Relaxed surfaces of Ba2Nb2NO5 (P4/mmm)

Miller indices refer to the conventional cell with roughly a = 4.1 Å, c = 8.2 Å. A slab's termination, or an adsorbate's site, needn't be the most stable one. Unless it was free, the lattice is the bulk crystal's, which may come from another functional.

A (001) slab with BaO beyond the crystal's formula (Ba5N2Nb4O11), relaxed in r2SCAN:
22
Lattice="4.1016 0 0 0 4.1016 0 0 0 32.2293" pbc="T T F"
O 0 0 7.932
Ba 2.051 2.051 7.998
O 2.051 0 9.909
O 0 2.051 9.909
Nb 0 0 9.997
N 0 0 11.995
Ba 2.051 2.051 12.03
Nb 0 0 14.009
O 2.051 0 14.079
O 0 2.051 14.079
O 0 0 16.115
Ba 2.051 2.051 16.115
O 2.051 0 18.15
O 0 2.051 18.15
Nb 0 0 18.221
N 0 0 20.235
Ba 2.051 2.051 20.199
Nb 0 0 22.232
O 2.051 0 22.32
O 0 2.051 22.32
Ba 2.051 2.051 24.231
O 0 0 24.297
